Relaxed structures from a DFT study of the gas-phase reaction Si(CH3)3(N(CH3)2) + Si(OH)(OSiH3)3 → Si(CH3)3(OSi(OSiH3)3) + HN(CH3)2; second reactant: a molecular model of a lone silanol, surface modeled: silica

They can include metastable forms and fragments. Learned potentials proposed many of the starting structures.

The reactants' complex (5 C, 25 H, 1 N, 4 O and 5 Si atoms, singlet), relaxed in ωB97X-D3(BJ):
40
pbc="F F F"
C 1.787 -0.251 -1.699
H 2.119 0.426 -0.9
H 2.243 0.084 -2.65
H 2.18 -1.257 -1.472
N 0.327 -0.287 -1.76
C -0.141 -1.229 -2.777
H 0.21 -2.248 -2.542
H -1.24 -1.252 -2.797
H 0.22 -0.967 -3.789
Si -0.527 1.258 -1.7
C -2.303 0.913 -1.247
H -2.831 0.344 -2.027
H -2.368 0.351 -0.303
H -2.841 1.865 -1.113
C 0.295 2.324 -0.406
H 0.491 1.773 0.525
H 1.251 2.737 -0.763
H -0.363 3.175 -0.163
C -0.442 2.11 -3.365
H -0.943 1.521 -4.149
H -0.935 3.095 -3.322
H 0.602 2.274 -3.677
O -0.295 -1.671 0.511
H -0.112 -1.137 -0.314
Si -0.161 -0.925 1.935
O -1.326 0.185 2.145
Si -1.607 1.645 2.829
H -0.331 2.329 3.158
H -2.406 1.47 4.068
H -2.376 2.475 1.867
O 1.258 -0.128 2.081
Si 2.835 -0.573 2.138
H 3.301 -0.624 3.546
H 3.631 0.436 1.395
H 3.022 -1.907 1.508
O -0.261 -2.063 3.089
Si -0.45 -3.697 3.032
H -0.48 -4.188 4.432
H -1.72 -4.058 2.356
H 0.689 -4.326 2.317
